Relaxed surfaces of KTcAsO5 (Pna21)

Miller indices refer to the conventional cell with roughly a = 13.2 Å, b = 6.6 Å, c = 10.8 Å. A slab's termination, or an adsorbate's site, needn't be the most stable one. Unless it was free, the lattice is the bulk crystal's, which may come from another functional.

A (110) slab (16 As, 16 K, 80 O and 16 Tc atoms, net moment 8 μB), relaxed in r2SCAN with the first 52 atoms held:
128
Lattice="10.932 0 0 0 14.7561 0 0 0 28.1846" pbc="T T F"
Tc 5.317 10.267 11.903
K 7.557 13.915 12.012
O 6.716 4.178 12.074
As 2.585 0.96 12.174
As 8.051 8.305 12.158
O 3.967 11.573 12.186
O 9.497 4.353 12.326
K 4.719 6.636 12.286
O 0.163 6.755 12.275
O 1.174 11.755 12.378
O 10.423 14.052 12.358
O 7.904 6.636 12.455
O 2.822 14.077 12.542
O 3.967 3.936 12.702
O 1.174 4.2 12.733
O 9.497 11.521 12.745
O 6.716 11.215 12.755
As 10.795 5.248 12.963
As 10.795 12.567 13.08
O 5.629 1.794 13.486
K 2.091 9.513 13.503
K 10.185 1.856 13.587
O 4.958 9.154 13.601
O 2.438 1.721 13.689
O 8.288 8.992 13.691
Tc 2.624 3.731 14.082
Tc 8.09 10.981 14.103
O 2.822 5.721 14.494
O 7.904 12.992 14.496
O 10.423 5.559 14.584
K 4.719 12.857 14.597
K 7.557 5.2 14.682
O 0.163 12.919 14.699
As 5.329 2.146 15.104
As 5.329 9.465 15.222
O 4.031 3.192 15.44
O 1.25 3.498 15.429
O 6.64 10.513 15.452
O 9.433 10.777 15.483
O 8.288 0.636 15.642
O 2.438 8.077 15.73
O 4.958 0.661 15.827
O 6.64 2.957 15.806
O 5.629 7.958 15.909
K 10.185 8.076 15.898
O 4.031 10.36 15.859
O 9.433 3.14 15.999
As 2.585 6.408 16.027
As 8.051 13.753 16.01
O 1.25 10.535 16.111
K 2.091 0.798 16.172
Tc 10.783 4.446 16.281
O 2.281 5.983 6.907
Tc 2.551 6.551 8.462
O 2.741 8.501 8.679
O 10.554 8.263 8.838
O 0.136 0.85 8.885
As 5.582 4.872 8.907
K 5.879 8.46 8.925
K 4.943 0.784 9.055
O 4.253 6.214 9.146
As 5.371 12.35 9.076
O 6.567 13.402 9.584
O 1.197 6.191 9.662
O 9.575 13.54 9.784
As 8.028 1.821 9.86
O 4.99 3.628 9.933
O 8.366 3.57 9.874
O 6.663 5.853 9.884
O 2.337 10.975 9.853
O 3.969 13.229 9.964
K 0.294 3.445 10.075
O 5.548 10.839 10.053
K 10.339 10.978 10.126
O 9.44 6.099 10.221
As 2.541 9.343 10.176
Tc 10.683 7.408 10.283
O 1.246 13.556 10.297
Tc 10.753 14.669 10.274
O 9.413 1.236 10.917
O 6.72 1.641 10.987
O 1.149 8.782 10.963
Tc 8.042 5.057 11.089
O 9.352 8.686 11.148
O 3.838 8.922 11.163
Tc 2.696 12.565 11.189
O 3.862 1.546 11.25
O 1.132 1.264 11.372
O 6.625 8.743 11.382
Tc 5.306 2.913 11.81
Tc 10.772 11.799 16.374
O 1.159 5.97 16.802
O 6.598 13.449 16.813
O 9.328 13.167 16.934
Tc 8.162 2.148 16.995
O 9.304 5.791 17.022
O 3.886 6.026 17.037
Tc 2.576 9.656 17.096
O 6.615 5.93 17.221
O 1.254 13.072 17.198
O 3.947 13.477 17.267
Tc 5.287 0.044 17.911
O 6.712 1.157 17.888
Tc 5.217 7.305 17.902
As 8.007 5.369 18.009
O 3.974 8.614 17.963
K 4.873 3.735 18.059
O 0.082 3.873 18.132
K 5.76 11.268 18.109
O 9.435 1.484 18.22
O 7.803 3.738 18.331
O 1.197 8.86 18.3
O 2.9 11.143 18.311
O 10.456 11.085 18.251
As 2.562 12.892 18.325
O 4.109 1.173 18.4
O 6.663 8.521 18.522
O 1.101 1.311 18.601
O 9.719 8.498 19.039
As 10.837 2.363 19.109
K 10.409 13.928 19.13
K 0.413 6.253 19.259
O 5.088 6.45 19.347
As 0.116 9.841 19.278
O 5.602 13.862 19.3
O 8.207 6.211 19.506
Tc 8.017 8.162 19.722
O 7.747 8.73 21.277

A (100) slab (8 As, 8 K, 40 O and 8 Tc atoms, net moment 4 μB), relaxed in r2SCAN:
64
Lattice="6.6088 0 0 0 10.932 0 0 0 28.7163" pbc="T T F"
As 5.122 3.597 7.892
O 3.423 3.723 8.018
O 3.234 6.445 8.075
O 5.281 5.314 8.994
O 1.233 8.388 9.059
K 4.929 8.418 9.121
O 5.558 2.557 9.215
O 1.206 4.838 9.253
Tc 3.09 5.324 9.322
K 1.593 2.098 9.421
As 6.506 5.341 10.206
O 3.587 4.073 10.664
O 2.788 6.743 10.73
Tc 1.535 8.187 10.75
O 3.08 9.559 10.773
O 3.54 1.24 10.918
O 6.494 6.868 10.902
Tc 4.952 2.673 11.144
O 6.31 4.185 11.417
O 0.338 9.494 11.423
O 6.232 1.333 11.582
As 3.268 10.812 11.903
Tc 6.583 10.819 12.744
K 4.723 7.514 12.898
O 2.138 7.96 12.939
O 4.565 10.42 12.918
O 1.982 0.205 12.955
K 2.082 4.785 12.972
O 4.384 2.866 13.096
O 0.025 9.329 14.191
O 6.338 1.18 14.333
As 1.176 8.086 14.297
As 5.433 2.62 14.419
O 0.271 6.646 14.383
O 6.584 3.863 14.525
O 2.225 8.332 15.62
K 4.527 10.251 15.745
K 1.886 2.048 15.818
O 4.471 2.494 15.777
O 2.044 4.954 15.798
O 4.626 5.671 15.762
Tc 0.025 5.353 15.973
As 3.341 5.346 16.814
O 0.377 6.799 17.134
O 6.27 4.028 17.294
O 0.299 9.651 17.3
Tc 1.657 8.139 17.573
O 0.115 1.402 17.814
O 3.069 6.706 17.798
O 3.529 4.093 17.944
O 3.82 1.277 17.987
Tc 5.074 2.721 17.967
O 3.022 9.539 18.052
As 0.103 10.807 18.51
K 5.016 7.564 19.296
Tc 3.519 10.79 19.394
O 1.05 8.023 19.502
O 5.403 10.304 19.464
K 1.68 2.952 19.595
O 5.375 2.922 19.658
O 1.328 10.78 19.722
O 3.375 0.979 20.642
O 3.186 9.189 20.698
As 1.486 9.063 20.824

A (211) slab (24 As, 24 K, 120 O and 24 Tc atoms, net moment 4 μB), relaxed in r2SCAN with the first 66 atoms held:
192
Lattice="12.7744 0 0 -5.9362 17.3785 0 0 0 28.2706" pbc="T T F"
O 6.596 11.934 11.903
O 2.858 16.869 12.074
O 4.087 1.102 12.316
As 5.775 1.083 12.265
O 1.119 9.747 12.278
As 2.807 9.801 12.289
O 6.528 2.583 12.514
O -0.807 5.065 12.512
As -1.793 6.443 12.503
O -0.869 7.849 12.46
O 3.206 11.446 12.458
O -3.805 13.388 12.456
O 5.58 5.267 12.685
K 7.405 7.217 12.717
K -2.116 15.729 12.924
Tc 2.863 2.633 12.978
O 2.582 14.067 13.038
O -0.742 2.187 13.122
Tc 1.559 15.659 13.07
O -3.408 10.647 13.243
O 0.325 17.319 13.403
O 1.536 3.885 13.505
O 3.293 8.85 13.592
As 6.236 11.841 13.554
O -1.349 12.737 13.629
O 5.826 10.233 13.833
K 6.789 15.294 13.757
O 9.986 6.6 13.862
O 5.038 13.008 13.861
O 7.923 4.465 14.003
O 4.235 3.283 14.108
Tc 6.088 3.849 14.054
Tc -0.299 3.929 14.122
Tc -3.307 12.496 14.103
O 2.1 1.212 14.219
K 2.998 6.204 14.224
Tc 3.08 12.576 14.172
O 1.107 12.134 14.401
O 0.209 14.836 14.391
O 7.494 12.336 14.574
O 10.622 3.962 14.69
As -0.151 13.219 14.735
O 5.534 7.668 14.793
O 2.566 16.313 14.755
K 10.373 1.055 14.883
O -3.181 14.362 14.958
O 0.141 5.644 15.139
K 0.852 9.566 15.09
Tc 9.251 5.178 15.16
Tc 4.528 9.433 15.181
O 3.544 11.055 15.277
O 6.539 2.469 15.471
As 1.175 1.384 15.615
O 5.645 5.104 15.622
O 7.944 6.761 15.583
K 9.757 8.81 15.648
O 0.179 0.017 15.668
O 0.152 2.74 15.703
O -2.843 11.636 15.775
O 4.976 15.671 15.772
As 6.294 6.651 15.906
O 2.98 13.709 15.867
As 3.326 15.368 15.93
K 0.03 17.098 16.115
O 3.177 8.253 16.197
O -0.561 13.188 16.367
O 5.485 12.716 7.153
O 11.06 2.243 7.393
As 6.917 13.325 7.73
As 9.241 4.653 7.84
O 7.409 4.989 7.98
As 1.621 10.401 8.118
K 3.463 13.975 8.075
O 2.749 8.904 8.315
O 6.39 15.039 8.328
O -0.092 16.959 8.431
O 9.931 6.116 8.54
O 5.27 7.412 8.588
O 8.833 8.687 8.637
K 7.025 2.098 8.776
O 2.784 6.058 8.813
O 2.557 11.626 8.779
K -1.708 11.944 8.852
As -3.119 15.417 8.927
Tc 10.795 1.815 8.982
Tc 6.422 6.214 9.05
O 11.845 0.291 9.07
O 9.405 3.458 9.122
O -0.109 14.226 9.12
K 5.045 10.712 9.208
O 6.934 12.548 9.362
O 0.459 10.187 9.496
O 2.076 15.868 9.457
O -4.341 16.542 9.539
Tc 2.981 7.592 9.586
O -3.483 13.858 9.649
K 3.389 1.198 9.74
Tc 9.556 7.61 9.69
Tc -0.01 15.853 9.743
O 9.298 0.862 9.773
O -1.477 8.133 9.766
Tc 6.535 16.093 9.857
O 5.595 4.714 9.964
O 7.668 6.831 10.178
O -1.907 15.966 10.16
O 4.559 15.633 10.265
O 1.271 7.651 10.375
As 3.218 16.609 10.435
O 11.798 2.538 10.477
K 0.974 4.865 10.485
O -3.724 11.333 10.512
O 6.155 0.626 10.7
Tc -0.081 8.906 10.844
O 3.541 9.203 10.896
Tc 7.989 13.062 10.876
O 7.021 14.735 11.013
K 1.028 12.531 11.145
O 9.949 6.166 11.201
As 4.586 5.061 11.337
O 3.782 6.526 11.261
O -1.352 10.449 11.34
O 1.522 2.047 11.432
O 3.54 3.744 11.36
O 9.196 8.726 11.368
O 0.479 15.315 11.514
As -3.008 10.311 11.638
As -0.078 1.593 11.679
O 6.469 17.33 11.67
K 9.284 3.491 11.835
As -3.618 14.776 16.542
O 10.48 5.958 16.638
As -0.627 6.141 16.561
O -0.257 7.771 16.634
O 7.467 14.773 16.565
O 8.492 4.167 16.75
O 5.602 9.686 16.738
O 8.52 1.349 16.846
As 7.596 2.744 16.779
O -2.939 16.31 16.839
K 3.939 3.388 16.881
O 2.141 1.538 16.97
K 5.807 12.566 17.009
O -0.858 10.371 17.22
Tc 6.26 16.271 17.266
Tc -1.91 11.99 17.394
O 2.677 15.976 17.371
O 6.005 6.991 17.513
O -3.075 13.686 17.69
O 10.889 0.183 17.814
O 0.047 5.159 17.847
As 2.839 8.466 17.861
O 1.515 9.469 18.023
O 7.999 9.109 18.056
O 6.631 3.006 18.188
O 4.491 0.651 18.252
O 2.667 6.809 18.439
Tc -0.478 8.965 18.4
O 5.48 14.913 18.403
O -5.155 16.889 18.402
Tc 2.581 0.036 18.528
K -0.301 2.346 18.497
K 8.602 6.419 18.456
O -2.377 8.499 18.483
Tc 6.129 9.166 18.494
Tc 9.196 0.339 18.637
O -3.192 11.189 18.65
K 1.62 13.694 18.568
O 4.032 9.079 18.853
O 2.421 4.224 19.01
O -0.873 12.587 18.964
O 7.283 0.384 19.112
Tc 5.809 1.486 19.144
O 0.161 7.426 19.23
O 6.124 10.767 19.155
O 9.527 1.847 19.327
Tc 1.183 5.879 19.261
As 9.241 9.607 19.289
K 4.918 5.73 19.536
O 2.116 1.561 19.631
O -2.875 16.232 19.684
O 6.261 8.035 19.794
O 4.56 2.899 19.869
O 3.574 16.434 19.87
O -0.685 9.962 19.971
O 3.892 13.681 20.067
As 4.892 15.007 20.091
K -3.187 13.646 20.213
As 2.842 3.05 20.289
K 3.633 11.191 20.548
As -0.431 11.708 20.498
O 1.225 11.885 20.496
O 1.032 5.515 20.882

A (011) slab (16 As, 16 K, 80 O and 16 Tc atoms, net moment 4.4 μB), relaxed in r2SCAN with the first 52 atoms held:
128
Lattice="12.7744 0 0 0 13.1934 0 0 0 26.3664" pbc="T T F"
K 10.208 1.664 11.236
K 3.821 4.933 11.236
As 1.175 8.988 11.304
As 7.562 10.802 11.304
Tc 1.109 1.622 11.392
Tc 7.496 4.975 11.392
O 2.115 0.029 12.245
K 6.338 1.453 12.151
K 12.725 5.144 12.151
O 8.502 6.568 12.245
O 0.179 7.984 12.233
O 8.548 9.762 12.208
O 2.161 10.028 12.208
O 6.567 11.806 12.233
O 2.131 2.851 12.404
O 8.518 3.746 12.404
K 5.966 8.049 12.767
K 12.353 11.741 12.767
O 12.532 1.387 12.931
O 6.145 5.21 12.931
O 10.912 6.742 13.436
O 4.525 13.048 13.436
O 9.142 1.378 13.669
O 4.587 3.12 13.718
O 10.974 3.477 13.718
O 2.755 5.219 13.669
O 10.891 9.513 13.73
O 4.504 10.277 13.73
As 9.263 6.615 13.753
O 3.109 7.879 13.825
O 9.496 11.911 13.825
As 2.875 13.175 13.753
Tc 12.219 8.219 14.145
Tc 5.832 11.571 14.145
As 12.172 2.391 14.244
Tc 2.63 3.246 14.235
Tc 9.017 3.351 14.235
As 5.785 4.206 14.244
Tc 2.669 9.842 14.17
Tc 9.056 9.948 14.17
O 8.613 7.974 14.544
O 2.226 11.816 14.544
As 8.743 0.019 14.612
O 0.668 6.626 14.639
As 2.356 6.578 14.612
O 0.816 9.448 14.579
O 7.203 10.342 14.579
O 7.055 13.164 14.639
O 7.044 3.165 14.697
O 0.656 3.431 14.697
O 2.529 1.282 14.785
O 8.916 5.315 14.785
As 12.735 6.727 7.613
As 6.348 13.063 7.613
O 1.71 7.213 7.735
O 8.097 12.577 7.735
O 12.696 1.485 8.111
O 6.309 5.112 8.111
O 8.074 3.01 8.322
O 1.687 3.586 8.322
O 6.525 7.973 8.349
O 0.138 11.817 8.349
As 2.868 2.249 8.389
As 9.255 4.347 8.389
O 11.963 8.243 8.379
O 5.576 11.547 8.379
O 4.072 9.231 8.629
O 10.459 10.559 8.629
Tc 6.196 3.137 8.775
Tc 12.583 3.46 8.775
O 10.504 0.072 8.866
As 12.198 0.102 8.936
O 6.148 1.039 8.886
O 12.535 5.558 8.886
O 4.117 6.524 8.866
As 5.811 6.495 8.936
Tc 5.98 9.784 8.924
Tc 12.367 10.006 8.924
O 4.213 3.225 8.992
O 10.6 3.372 8.992
Tc 2.8 8.032 8.998
Tc 9.187 11.758 8.998
O 1.448 9.461 9.424
O 7.836 10.329 9.424
O 2.356 1.413 9.889
O 8.743 5.184 9.889
K 9.815 7.887 10.352
K 3.428 11.903 10.352
O 12.612 0.155 10.57
O 0.002 2.994 10.557
O 6.389 3.603 10.557
O 6.225 6.441 10.57
O 5.906 9.828 10.718
O 12.293 9.962 10.718
O 2.406 7.657 10.758
O 8.794 12.133 10.758
O 11.794 1.384 15.507
O 5.407 5.213 15.507
O 11.458 7.942 15.979
O 5.071 11.848 15.979
O 9.572 2.924 16.06
O 3.185 3.672 16.06
O 3.077 9.79 16.123
O 9.464 10 16.123
O 9.264 0.198 16.191
K 5.332 1.323 16.213
K 11.72 5.273 16.213
O 2.877 6.399 16.191
K 6.777 8.808 16.78
K 0.39 10.982 16.78
As 10.319 8.748 17.012
As 3.932 11.042 17.012
K 1.315 1.391 17.238
K 7.703 5.205 17.238
Tc 10.49 1.775 17.281
Tc 4.102 4.822 17.281
O 9.215 7.62 17.545
O 2.828 12.17 17.545
O 11.395 0.345 17.711
O 5.008 6.251 17.711
O 11.601 2.991 17.779
O 5.214 3.605 17.779
O 11.166 9.647 18.125
O 4.778 10.143 18.125
K 3.11 8.024 18.228
K 9.498 11.766 18.228
O 9.267 1.745 18.462
O 2.88 4.851 18.462

A (011) slab (16 As, 16 K, 80 O and 16 Tc atoms, net moment 4.4 μB), relaxed in r2SCAN with the first 52 atoms held:
128
Lattice="12.7744 0 0 0 13.1934 0 0 0 26.3664" pbc="T T F"
K 10.208 1.664 11.236
K 3.821 4.933 11.236
As 1.175 8.988 11.304
As 7.562 10.802 11.304
Tc 1.109 1.622 11.392
Tc 7.496 4.975 11.392
O 2.115 0.029 12.245
K 6.338 1.453 12.151
K 12.725 5.144 12.151
O 8.502 6.568 12.245
O 0.179 7.984 12.233
O 8.548 9.762 12.208
O 2.161 10.028 12.208
O 6.567 11.806 12.233
O 2.131 2.851 12.404
O 8.518 3.746 12.404
K 5.966 8.049 12.767
K 12.353 11.741 12.767
O 12.532 1.387 12.931
O 6.145 5.21 12.931
O 10.912 6.742 13.436
O 4.525 13.048 13.436
O 9.142 1.378 13.669
O 4.587 3.12 13.718
O 10.974 3.477 13.718
O 2.755 5.219 13.669
O 10.891 9.513 13.73
O 4.504 10.277 13.73
As 9.263 6.615 13.753
O 3.109 7.879 13.825
O 9.496 11.911 13.825
As 2.875 13.175 13.753
Tc 12.219 8.219 14.145
Tc 5.832 11.571 14.145
As 12.172 2.391 14.244
Tc 2.63 3.246 14.235
Tc 9.017 3.351 14.235
As 5.785 4.206 14.244
Tc 2.669 9.842 14.17
Tc 9.056 9.948 14.17
O 8.613 7.974 14.544
O 2.226 11.816 14.544
As 8.743 0.019 14.612
O 0.668 6.626 14.639
As 2.356 6.578 14.612
O 0.816 9.448 14.579
O 7.203 10.342 14.579
O 7.055 13.164 14.639
O 7.044 3.165 14.697
O 0.656 3.431 14.697
O 2.529 1.282 14.785
O 8.916 5.315 14.785
As 12.736 6.728 7.614
As 6.348 13.062 7.614
O 1.708 7.207 7.738
O 8.095 12.583 7.738
O 12.698 1.487 8.113
O 6.311 5.11 8.113
O 8.075 3.008 8.326
O 1.688 3.588 8.326
As 2.867 2.251 8.389
As 9.254 4.346 8.389
O 6.53 7.972 8.352
O 11.962 8.244 8.38
O 5.575 11.546 8.38
O 0.143 11.818 8.352
O 4.075 9.231 8.635
O 10.462 10.559 8.635
Tc 6.196 3.135 8.777
Tc 12.584 3.462 8.777
O 10.505 0.074 8.862
As 12.197 0.103 8.935
O 6.147 1.04 8.886
O 12.534 5.557 8.886
O 4.118 6.523 8.862
As 5.81 6.494 8.935
Tc 5.98 9.784 8.926
Tc 12.367 10.006 8.926
O 4.214 3.222 8.993
O 10.601 3.375 8.993
Tc 2.8 8.033 8.998
Tc 9.187 11.757 8.998
O 1.451 9.464 9.421
O 7.838 10.326 9.421
O 2.355 1.412 9.888
O 8.742 5.185 9.888
K 9.741 7.89 10.288
K 3.353 11.9 10.288
O 12.614 0.155 10.57
O 0.002 2.993 10.558
O 6.389 3.603 10.558
O 6.226 6.441 10.57
O 5.908 9.826 10.72
O 12.295 9.964 10.72
O 2.405 7.657 10.758
O 8.793 12.133 10.758
O 11.793 1.384 15.508
O 5.406 5.213 15.508
O 11.459 7.944 15.979
O 5.072 11.846 15.979
O 9.571 2.924 16.061
O 3.184 3.673 16.061
O 3.078 9.788 16.122
O 9.465 10.002 16.122
O 9.263 0.197 16.191
K 5.331 1.325 16.207
K 11.719 5.271 16.207
O 2.876 6.399 16.191
K 6.775 8.802 16.779
K 0.387 10.988 16.779
As 10.32 8.75 17.014
As 3.933 11.04 17.014
K 1.316 1.394 17.24
K 7.703 5.203 17.24
Tc 10.49 1.774 17.281
Tc 4.103 4.823 17.281
O 9.217 7.624 17.547
O 2.83 12.166 17.547
O 11.397 0.345 17.71
O 5.009 6.252 17.71
O 11.602 2.991 17.779
O 5.214 3.605 17.779
O 11.167 9.651 18.125
O 4.779 10.139 18.125
K 3.111 8.024 18.227
K 9.498 11.766 18.227
O 9.27 1.743 18.464
O 2.882 4.854 18.464
